Relaxed structures: P63mc ZnO(11-20) on Fm-3m Rb2Se(110)

3 cells of ZnO(11-20) on 2 of Rb2Se(110), with [1-100] along [1-10]; the film is strained by +2.4% and +1.0% in the plane and −1.7% along its normal. The learned potential PET-MAD placed the film on the substrate, for up to three pairs of terminations. DFT then relaxed up to 6 Å on each side of the interface, with the rest of the substrate held and the rest of the film rigid, and the same atoms of each slab alone.

The interface (84 O, 28 Rb, 14 Se and 84 Zn atoms), relaxed in r2SCAN+rVV10:
210
Lattice="5.6517 0 0 0 15.9854 0 0 0 53.76" pbc="T T F"
Rb 2.819 1.882 7.045
Rb 2.82 6.105 7.044
Rb 2.819 9.875 7.045
Rb 2.82 14.097 7.044
Se 5.64 7.99 7.252
Se 5.64 15.982 7.252
Se 2.818 3.995 9.801
Se 2.818 11.988 9.801
Rb 5.649 2.016 9.95
Rb 5.649 10.008 9.95
Rb 5.647 5.972 9.955
Rb 5.647 13.965 9.955
Se 0 0 12.73
Rb 2.826 1.998 12.73
Rb 2.826 5.994 12.73
Se 0 7.993 12.73
Rb 2.826 9.991 12.73
Rb 2.826 13.987 12.73
Rb 0 1.998 15.556
Se 2.826 3.996 15.556
Rb 0 5.994 15.556
Rb 0 9.991 15.556
Se 2.826 11.989 15.556
Rb 0 13.987 15.556
Se 0 0 18.382
Rb 2.826 1.998 18.382
Rb 2.826 5.994 18.382
Se 0 7.993 18.382
Rb 2.826 9.991 18.382
Rb 2.826 13.987 18.382
Rb 5.589 2.055 21.143
Rb 5.458 5.95 21.117
Rb 0.061 10.048 21.142
Rb 0.191 13.944 21.118
Se 2.682 4.045 21.23
Se 2.967 12.037 21.23
Se 0.823 0.087 23.629
Se 4.826 8.079 23.628
Rb 2.162 6.23 24.129
Rb 3.487 14.223 24.128
Rb 3.015 2.425 24.21
Rb 2.629 10.412 24.208
Zn 4.864 7.3 25.891
Zn 0.782 15.292 25.892
O 4.609 5.362 26.092
O 1.034 13.354 26.092
O 1.004 2.77 26.21
O 1.074 7.956 26.22
O 4.64 10.762 26.211
O 4.572 15.948 26.221
Zn 5.141 1.699 26.468
Zn 0.504 9.692 26.469
Zn 0.56 4.555 26.566
Zn 5.083 12.548 26.566
O 3.877 7.987 27.609
O 1.768 15.979 27.61
Zn 2.006 1.955 27.71
O 3.84 2.655 27.668
Zn 3.706 4.653 27.67
Zn 2.018 7.316 27.744
Zn 3.638 9.947 27.711
O 1.804 10.647 27.67
Zn 1.938 12.645 27.669
Zn 3.627 15.308 27.744
O 1.875 5.327 27.756
O 3.769 13.319 27.755
Zn 4.776 7.307 29.227
Zn 0.868 15.3 29.228
O 4.667 0.005 29.316
Zn 4.74 1.985 29.33
O 0.957 2.646 29.291
O 4.725 5.309 29.277
O 0.977 7.998 29.315
Zn 0.904 9.978 29.331
O 4.686 10.639 29.293
O 0.919 13.303 29.276
Zn 0.927 4.627 29.373
Zn 4.717 12.62 29.372
O 3.786 7.966 30.843
O 1.857 15.959 30.845
Zn 1.894 1.954 30.885
O 3.746 2.663 30.881
Zn 3.764 4.651 30.87
O 1.912 5.329 30.904
Zn 1.92 7.315 30.893
Zn 3.749 9.947 30.886
O 1.898 10.655 30.883
Zn 1.879 12.644 30.869
O 3.732 13.321 30.902
Zn 3.723 15.307 30.894
Zn 4.713 1.977 32.461
O 0.923 2.652 32.46
Zn 0.927 4.642 32.462
O 4.721 5.314 32.463
Zn 4.713 7.306 32.461
O 0.923 7.98 32.46
Zn 0.927 9.97 32.462
O 4.721 10.643 32.463
Zn 4.713 12.634 32.461
O 0.923 13.308 32.46
Zn 0.927 15.299 32.462
O 4.721 15.971 32.463
Zn 1.887 1.977 34.05
O 3.749 2.652 34.049
Zn 1.887 7.306 34.05
O 3.749 7.98 34.049
Zn 1.887 12.634 34.05
O 3.749 13.308 34.049
Zn 3.752 4.642 34.051
O 1.895 5.314 34.051
Zn 3.752 9.97 34.051
O 1.895 10.643 34.051
Zn 3.752 15.299 34.051
O 1.895 15.971 34.051
Zn 4.713 1.977 35.639
O 0.923 2.652 35.638
Zn 0.927 4.642 35.64
O 4.721 5.314 35.64
Zn 4.713 7.306 35.639
O 0.923 7.98 35.638
Zn 0.927 9.97 35.64
O 4.721 10.643 35.64
Zn 4.713 12.634 35.639
O 0.923 13.308 35.638
Zn 0.927 15.299 35.64
O 4.721 15.971 35.64
Zn 1.887 1.977 37.228
O 3.749 2.652 37.227
Zn 3.752 4.642 37.229
O 1.895 5.314 37.229
Zn 1.887 7.306 37.228
O 3.749 7.98 37.227
Zn 3.752 9.97 37.229
O 1.895 10.643 37.229
Zn 1.887 12.634 37.228
O 3.749 13.308 37.227
Zn 3.752 15.299 37.229
O 1.895 15.971 37.229
Zn 4.713 1.977 38.817
O 0.923 2.652 38.816
Zn 0.927 4.642 38.818
O 4.721 5.314 38.818
Zn 4.713 7.306 38.817
O 0.923 7.98 38.816
Zn 0.927 9.97 38.818
O 4.721 10.643 38.818
Zn 4.713 12.634 38.817
O 0.923 13.308 38.816
Zn 0.927 15.299 38.818
O 4.721 15.971 38.818
Zn 1.887 1.977 40.406
O 3.749 2.652 40.405
Zn 3.752 4.642 40.407
O 1.895 5.314 40.407
Zn 1.887 7.306 40.406
O 3.749 7.98 40.405
Zn 3.752 9.97 40.407
O 1.895 10.643 40.407
Zn 1.887 12.634 40.406
O 3.749 13.308 40.405
Zn 3.752 15.299 40.407
O 1.895 15.971 40.407
Zn 4.713 1.977 41.994
O 0.923 2.652 41.994
Zn 0.927 4.642 41.996
O 4.721 5.314 41.996
Zn 4.713 7.306 41.994
O 0.923 7.98 41.994
Zn 0.927 9.97 41.996
O 4.721 10.643 41.996
Zn 4.713 12.634 41.994
O 0.923 13.308 41.994
Zn 0.927 15.299 41.996
O 4.721 15.971 41.996
Zn 1.905 1.964 43.551
O 3.762 2.642 43.585
Zn 3.737 4.629 43.553
O 1.881 5.305 43.587
Zn 1.905 7.292 43.551
O 3.762 7.97 43.585
Zn 3.737 9.957 43.553
O 1.881 10.634 43.587
Zn 1.905 12.621 43.551
O 3.762 13.299 43.585
Zn 3.737 15.286 43.553
O 1.881 15.962 43.587
Zn 4.758 1.972 45.213
O 0.946 2.655 45.162
Zn 0.884 4.637 45.215
O 4.695 5.319 45.165
Zn 4.758 7.301 45.213
O 0.946 7.984 45.162
Zn 0.884 9.965 45.215
O 4.695 10.647 45.165
Zn 4.758 12.629 45.213
O 0.946 13.312 45.162
Zn 0.884 15.294 45.215
O 4.695 15.976 45.165
Zn 2.12 1.832 46.482
Zn 3.525 4.499 46.49
Zn 2.12 7.16 46.482
Zn 3.525 9.827 46.49
Zn 2.12 12.488 46.482
Zn 3.525 15.156 46.49
O 1.871 0.007 46.729
O 3.771 2.673 46.727
O 1.871 5.336 46.729
O 3.771 8.001 46.727
O 1.871 10.664 46.729
O 3.771 13.33 46.727

The strained slab of P63mc ZnO(11-20) alone (84 O and 84 Zn atoms), relaxed in r2SCAN+rVV10:
168
Lattice="5.6517 0 0 0 15.9854 0 0 0 33.6" pbc="T T F"
O 4.697 0.048 6.509
O 0.946 2.713 6.509
O 4.697 5.377 6.509
O 0.946 8.042 6.509
O 4.697 10.706 6.509
O 0.946 13.37 6.509
Zn 0.699 4.537 6.75
Zn 0.699 9.866 6.75
Zn 4.945 1.873 6.755
Zn 4.946 7.201 6.755
Zn 4.946 12.53 6.755
Zn 0.699 15.194 6.75
Zn 1.931 2.012 8.022
Zn 3.712 4.676 8.023
Zn 1.931 7.34 8.022
Zn 3.712 10.005 8.023
Zn 1.931 12.669 8.022
Zn 3.712 15.333 8.023
O 1.872 0.029 8.075
O 3.771 2.694 8.076
O 1.872 5.358 8.074
O 3.771 8.023 8.076
O 1.872 10.687 8.075
O 3.771 13.351 8.076
O 4.708 0.018 9.65
O 0.935 2.683 9.649
O 4.708 5.346 9.65
O 0.935 8.011 9.65
O 4.708 10.675 9.649
O 0.935 13.34 9.649
Zn 4.73 2.004 9.688
Zn 0.914 4.669 9.687
Zn 4.73 7.333 9.688
Zn 0.913 9.998 9.687
Zn 4.73 12.661 9.688
Zn 0.913 15.326 9.687
O 1.897 0.024 11.247
Zn 1.89 2.011 11.236
O 3.745 2.689 11.247
Zn 3.752 4.676 11.237
O 1.898 5.352 11.248
Zn 1.89 7.34 11.236
O 3.745 8.018 11.247
Zn 3.753 10.005 11.237
O 1.897 10.681 11.248
Zn 1.89 12.668 11.236
O 3.745 13.346 11.247
Zn 3.752 15.333 11.238
O 4.721 0.019 12.825
Zn 4.713 2.01 12.824
O 0.923 2.684 12.823
Zn 0.926 4.675 12.825
O 4.721 5.347 12.825
Zn 4.713 7.338 12.824
O 0.923 8.013 12.823
Zn 0.926 10.003 12.825
O 4.721 10.676 12.825
Zn 4.713 12.667 12.824
O 0.923 13.341 12.823
Zn 0.926 15.332 12.825
O 1.895 0.019 14.414
Zn 1.887 2.01 14.413
O 3.749 2.684 14.412
Zn 3.752 4.675 14.414
O 1.895 5.347 14.414
Zn 1.887 7.338 14.413
O 3.749 8.013 14.412
Zn 3.752 10.003 14.414
O 1.895 10.676 14.414
Zn 1.887 12.667 14.413
O 3.749 13.341 14.412
Zn 3.752 15.332 14.414
O 4.721 0.019 16.003
Zn 4.713 2.01 16.002
O 0.923 2.684 16.001
Zn 0.926 4.675 16.003
O 4.721 5.347 16.003
Zn 4.713 7.338 16.002
O 0.923 8.013 16.001
Zn 0.926 10.003 16.003
O 4.721 10.676 16.003
Zn 4.713 12.667 16.002
O 0.923 13.341 16.001
Zn 0.926 15.332 16.003
O 1.895 0.019 17.592
Zn 1.887 2.01 17.59
O 3.749 2.684 17.59
Zn 3.752 4.675 17.592
O 1.895 5.347 17.592
Zn 1.887 7.338 17.59
O 3.749 8.013 17.59
Zn 3.752 10.003 17.592
O 1.895 10.676 17.592
Zn 1.887 12.667 17.59
O 3.749 13.341 17.59
Zn 3.752 15.332 17.592
O 4.721 0.019 19.181
Zn 4.713 2.01 19.179
O 0.923 2.684 19.179
Zn 0.926 4.675 19.181
O 4.721 5.347 19.181
Zn 4.713 7.338 19.179
O 0.923 8.013 19.179
Zn 0.926 10.003 19.181
O 4.721 10.676 19.181
Zn 4.713 12.667 19.179
O 0.923 13.341 19.179
Zn 0.926 15.332 19.181
O 1.895 0.019 20.77
Zn 1.887 2.01 20.768
O 3.749 2.684 20.768
Zn 3.752 4.675 20.77
O 1.895 5.347 20.77
Zn 1.887 7.338 20.768
O 3.749 8.013 20.768
Zn 3.752 10.003 20.77
O 1.895 10.676 20.77
Zn 1.887 12.667 20.768
O 3.749 13.341 20.768
Zn 3.752 15.332 20.77
O 4.721 0.019 22.359
Zn 4.713 2.01 22.357
O 0.923 2.684 22.357
Zn 0.926 4.675 22.359
O 4.721 5.347 22.359
Zn 4.713 7.338 22.357
O 0.923 8.013 22.357
Zn 0.926 10.003 22.359
O 4.721 10.676 22.359
Zn 4.713 12.667 22.357
O 0.923 13.341 22.357
Zn 0.926 15.332 22.359
O 1.88 0.01 23.95
Zn 1.904 1.997 23.914
O 3.761 2.675 23.947
Zn 3.737 4.662 23.916
O 1.88 5.338 23.95
Zn 1.904 7.325 23.914
O 3.761 8.003 23.947
Zn 3.737 9.99 23.916
O 1.88 10.667 23.95
Zn 1.904 12.654 23.914
O 3.761 13.332 23.947
Zn 3.737 15.319 23.916
O 4.694 0.023 25.528
O 0.946 2.688 25.524
O 4.694 5.352 25.528
O 0.946 8.017 25.524
O 4.694 10.68 25.528
O 0.946 13.345 25.524
Zn 4.758 2.005 25.576
Zn 0.884 4.67 25.578
Zn 4.758 7.333 25.576
Zn 0.884 9.998 25.578
Zn 4.758 12.662 25.576
Zn 0.884 15.327 25.578
Zn 2.119 1.864 26.845
Zn 2.119 7.193 26.845
Zn 2.119 12.521 26.845
Zn 3.524 4.532 26.853
Zn 3.524 9.86 26.853
Zn 3.524 15.188 26.853
O 1.871 0.04 27.091
O 3.77 2.706 27.09
O 1.871 5.369 27.091
O 3.77 8.034 27.09
O 1.871 10.697 27.091
O 3.77 13.362 27.09
